Relaxed structures: R-3m Bi2Te2S(0001) on F-43m InP(111)A

4 cells of Bi2Te2S(0001) on 4 of InP(111)A, with [11-20] along [10-1]; the film is strained by −2.3% and −2.3% in the plane and +2.5% along its normal. The learned potential PET-MAD placed the film on the substrate, for up to three pairs of terminations. DFT then relaxed up to 6 Å on each side of the interface, with the rest of the substrate held and the rest of the film rigid, and the same atoms of each slab alone.

The interface (24 Bi, 28 In, 28 P, 12 S and 24 Te atoms), relaxed in r2SCAN+rVV10:
116
Lattice="8.3241 0 0 4.162 7.2089 0 0 0 67.2" pbc="T T F"
In 2.091 1.187 7.042
P 10.403 6.005 8.121
P 4.055 2.339 8.337
P 8.444 2.329 8.329
P 6.247 6.134 8.341
In 6.249 3.601 8.854
In 10.407 3.769 9.264
In 8.472 7.127 9.269
In 12.339 7.119 9.265
P 6.243 3.603 11.549
P 2.084 3.61 11.794
P 4.159 7.205 11.792
P 8.328 7.207 11.794
In 2.081 1.202 12.562
In 6.243 1.202 12.562
In 4.162 4.806 12.562
In 8.324 4.806 12.562
P 2.081 1.202 15.111
P 6.243 1.202 15.111
P 4.162 4.806 15.111
P 8.324 4.806 15.111
In 4.162 2.403 15.96
In 8.324 2.403 15.96
In 6.243 6.007 15.96
In 10.405 6.007 15.96
P 4.162 2.403 18.509
P 8.324 2.403 18.509
P 6.243 6.007 18.509
P 10.405 6.007 18.509
In 0 0 19.359
In 4.162 0 19.359
In 2.081 3.604 19.359
In 6.243 3.604 19.359
P 0 0 21.907
P 4.162 0 21.907
P 2.081 3.604 21.907
P 6.243 3.604 21.907
In 2.081 1.202 22.757
In 6.243 1.202 22.757
In 4.162 4.806 22.757
In 8.324 4.806 22.757
P 2.074 1.198 25.296
P 6.252 1.202 25.296
P 4.166 4.814 25.296
P 8.332 4.811 25.325
In 4.161 2.402 26.11
In 8.324 2.386 26.198
In 6.228 6.016 26.198
In 10.431 6.023 26.202
P 4.156 2.401 28.698
P 8.317 2.114 28.769
P 5.99 6.146 28.77
P 10.688 6.172 28.776
In 6.385 3.687 28.939
In 10.253 3.702 28.937
In 8.332 7.031 28.936
Te 4.166 7.195 32.012
Te 2.08 3.59 32.139
Te 6.245 3.589 32.14
Te 8.325 7.191 32.139
Bi 2.045 1.163 33.917
Bi 6.294 1.162 33.915
Bi 4.168 4.845 33.915
Bi 8.331 4.792 33.961
S 4.169 2.391 35.718
S 8.328 2.39 35.693
S 6.247 5.994 35.693
S 10.411 5.995 35.689
Bi 2.089 3.593 37.476
Bi 6.251 3.593 37.476
Bi 4.17 7.198 37.476
Bi 8.332 7.198 37.476
Te 2.089 1.19 39.298
Te 6.251 1.19 39.298
Te 4.17 4.795 39.298
Te 8.332 4.795 39.298
Te 4.17 2.392 42.557
Te 8.332 2.392 42.557
Te 6.251 5.996 42.557
Te 10.413 5.996 42.557
Bi 2.089 3.593 44.379
Bi 6.251 3.593 44.379
Bi 4.17 7.198 44.379
Bi 8.332 7.198 44.379
S 2.089 1.19 46.153
S 6.251 1.19 46.153
S 4.17 4.795 46.153
S 8.332 4.795 46.153
Bi 4.17 2.392 47.926
Bi 8.332 2.392 47.926
Bi 6.251 5.996 47.926
Bi 10.413 5.996 47.926
Te 2.089 3.593 49.748
Te 6.251 3.593 49.748
Te 4.17 7.198 49.748
Te 8.332 7.198 49.748
Te 2.089 1.19 53.007
Te 6.251 1.19 53.007
Te 4.17 4.795 53.007
Te 8.332 4.795 53.007
Bi 4.17 2.392 54.829
Bi 8.332 2.392 54.829
Bi 6.251 5.996 54.829
Bi 10.413 5.996 54.829
S 2.089 3.594 56.594
S 6.251 3.594 56.594
S 4.17 7.199 56.594
S 8.332 7.199 56.594
Bi 2.095 1.184 58.373
Bi 6.258 1.184 58.373
Bi 4.176 4.789 58.373
Bi 8.338 4.789 58.373
Te 4.18 2.387 60.192
Te 8.342 2.387 60.192
Te 6.261 5.991 60.192
Te 10.423 5.991 60.192

The strained slab of R-3m Bi2Te2S(0001) alone (24 Bi, 12 S and 24 Te atoms), relaxed in r2SCAN+rVV10:
60
Lattice="8.3241 0 0 4.162 7.2089 0 0 0 43.2" pbc="T T F"
Te 2.083 3.592 7.558
Te 6.245 3.591 7.559
Te 4.163 7.196 7.558
Te 8.328 7.198 7.557
Bi 2.081 1.19 9.374
Bi 6.244 1.19 9.377
Bi 4.162 4.796 9.377
Bi 8.324 4.794 9.375
S 4.161 2.385 11.158
S 8.322 2.385 11.158
S 6.241 5.992 11.157
S 10.402 5.992 11.159
Bi 2.076 3.586 12.928
Bi 6.238 3.586 12.928
Bi 4.157 7.19 12.928
Bi 8.319 7.19 12.928
Te 2.076 1.183 14.749
Te 6.238 1.183 14.749
Te 4.157 4.787 14.749
Te 8.319 4.787 14.749
Te 4.157 2.385 18.009
Te 8.319 2.385 18.009
Te 6.238 5.989 18.009
Te 10.4 5.989 18.009
Bi 2.076 3.586 19.83
Bi 6.238 3.586 19.83
Bi 4.157 7.19 19.83
Bi 8.319 7.19 19.83
S 2.076 1.183 21.604
S 6.238 1.183 21.604
S 4.157 4.787 21.604
S 8.319 4.787 21.604
Bi 4.157 2.385 23.377
Bi 8.319 2.385 23.377
Bi 6.238 5.989 23.377
Bi 10.4 5.989 23.377
Te 2.076 3.586 25.199
Te 6.238 3.586 25.199
Te 4.157 7.19 25.199
Te 8.319 7.19 25.199
Te 2.076 1.183 28.458
Te 6.238 1.183 28.458
Te 4.157 4.787 28.458
Te 8.319 4.787 28.458
Bi 4.157 2.385 30.28
Bi 8.319 2.385 30.28
Bi 6.238 5.989 30.28
Bi 10.4 5.989 30.28
S 2.076 3.587 32.045
S 6.238 3.587 32.045
S 4.157 7.191 32.045
S 8.319 7.191 32.045
Bi 2.083 1.177 33.825
Bi 6.245 1.177 33.825
Bi 4.164 4.782 33.825
Bi 8.326 4.782 33.825
Te 4.167 2.379 35.643
Te 8.329 2.379 35.643
Te 6.248 5.984 35.643
Te 10.41 5.984 35.643

The interface (24 Bi, 28 In, 28 P, 12 S and 24 Te atoms), relaxed in r2SCAN+rVV10:
116
Lattice="8.3241 0 0 4.162 7.2089 0 0 0 67.2" pbc="T T F"
P 4.209 2.432 7.357
P 8.28 2.431 7.354
P 6.242 5.951 7.353
In 3.786 0.215 8.447
In 6.245 3.604 8.43
In 0.385 0.223 8.455
In 2.081 3.165 8.453
P 6.245 3.603 10.991
P 10.407 3.626 10.964
P 8.344 7.197 10.963
P 12.468 7.197 10.964
In 2.082 1.201 11.83
In 6.243 1.217 11.815
In 4.178 4.798 11.814
In 8.311 4.798 11.814
P 2.081 1.202 14.37
P 6.243 1.202 14.37
P 4.162 4.806 14.37
P 8.324 4.806 14.37
In 4.162 2.403 15.22
In 8.324 2.403 15.22
In 6.243 6.007 15.22
In 10.405 6.007 15.22
P 4.162 2.403 17.768
P 8.324 2.403 17.768
P 6.243 6.007 17.768
P 10.405 6.007 17.768
In 0 0 18.618
In 4.162 0 18.618
In 2.081 3.604 18.618
In 6.243 3.604 18.618
P 0 0 21.167
P 4.162 0 21.167
P 2.081 3.604 21.167
P 6.243 3.604 21.167
In 2.081 1.202 22.016
In 6.243 1.202 22.016
In 4.162 4.806 22.016
In 8.324 4.806 22.016
P 2.081 1.202 24.565
P 6.243 1.202 24.565
P 4.162 4.806 24.565
P 8.324 4.806 24.565
In 4.177 2.412 25.335
In 8.313 2.4 25.42
In 6.234 5.999 25.419
In 10.404 6.007 25.482
P 4.28 2.47 27.846
P 8.193 2.373 27.97
P 6.153 5.906 27.969
P 10.337 5.966 28.127
In 4.01 0.058 28.611
In 2.057 3.441 28.612
In 12.466 7.195 28.849
In 6.225 3.592 29.22
Te 2.695 1.553 30.836
P 0.654 0.373 31.424
Te 7.907 4.561 31.549
Te 5.801 0.949 31.936
Te 3.728 4.543 31.936
Bi 8.048 2.109 33.379
Bi 5.855 5.909 33.379
Bi 3.868 2.229 33.824
Bi 9.975 5.754 33.774
S 5.887 3.394 35.216
S 12.236 7.06 35.365
S 10.159 3.476 35.566
S 8.094 7.053 35.566
Bi 1.815 1.043 37.214
Bi 5.977 1.043 37.214
Bi 3.896 4.648 37.214
Bi 8.058 4.648 37.214
Te 3.896 2.245 39.036
Te 8.058 2.245 39.036
Te 5.977 5.849 39.036
Te 10.139 5.849 39.036
Te 5.977 3.446 42.295
Te 10.139 3.446 42.295
Te 8.058 7.051 42.295
Te 12.22 7.051 42.295
Bi 1.815 1.043 44.117
Bi 5.977 1.043 44.117
Bi 3.896 4.647 44.117
Bi 8.058 4.647 44.117
S 3.896 2.245 45.89
S 8.058 2.245 45.89
S 5.977 5.849 45.89
S 10.139 5.849 45.89
Bi 5.977 3.446 47.664
Bi 10.139 3.446 47.664
Bi 8.058 7.051 47.664
Bi 12.22 7.051 47.664
Te 1.815 1.043 49.486
Te 5.977 1.043 49.486
Te 3.896 4.647 49.486
Te 8.058 4.647 49.486
Te 3.896 2.245 52.745
Te 8.058 2.245 52.745
Te 5.977 5.849 52.745
Te 10.139 5.849 52.745
Bi 5.977 3.446 54.567
Bi 10.139 3.446 54.567
Bi 8.058 7.051 54.567
Bi 12.22 7.051 54.567
S 1.815 1.044 56.331
S 5.977 1.044 56.331
S 3.896 4.649 56.331
S 8.058 4.649 56.331
Bi 3.902 2.239 58.111
Bi 8.064 2.239 58.111
Bi 5.983 5.843 58.111
Bi 10.145 5.843 58.111
Te 5.987 3.441 59.93
Te 10.149 3.441 59.93
Te 8.068 7.045 59.93
Te 12.23 7.045 59.93
